Relaxed surfaces of PbTaW17V4As (I4mm)

Miller indices refer to the conventional cell with roughly a = 3.2 Å, c = 78.2 Å. A slab's termination, or an adsorbate's site, needn't be the most stable one. Unless it was free, the lattice is the bulk crystal's, which may come from another functional.

A (001) slab (1 As, 1 Pb, 1 Ta, 4 V and 17 W atoms), relaxed in r2SCAN with the first 18 atoms held:
24
Lattice="3.1466 0 0 0 3.1466 0 0 0 51.2856" pbc="T T F"
W 1.573 1.573 12.954
W 0 0 14.577
W 1.573 1.573 16.133
V 0 0 17.662
W 1.573 1.573 19.177
W 0 0 20.751
W 1.573 1.573 22.355
W 0 0 23.927
V 1.573 1.573 25.447
W 0 0 26.968
W 1.573 1.573 28.54
W 0 0 30.145
W 1.573 1.573 31.718
V 0 0 33.236
W 1.573 1.573 34.759
W 0 0 36.332
W 1.573 1.573 37.935
W 0 0 39.512
Pb 0 0 7.367
Ta 1.573 1.573 9.739
W 0 0 11.397
W 1.573 1.573 41.103
V 0 0 42.604
As 1.573 1.573 43.821
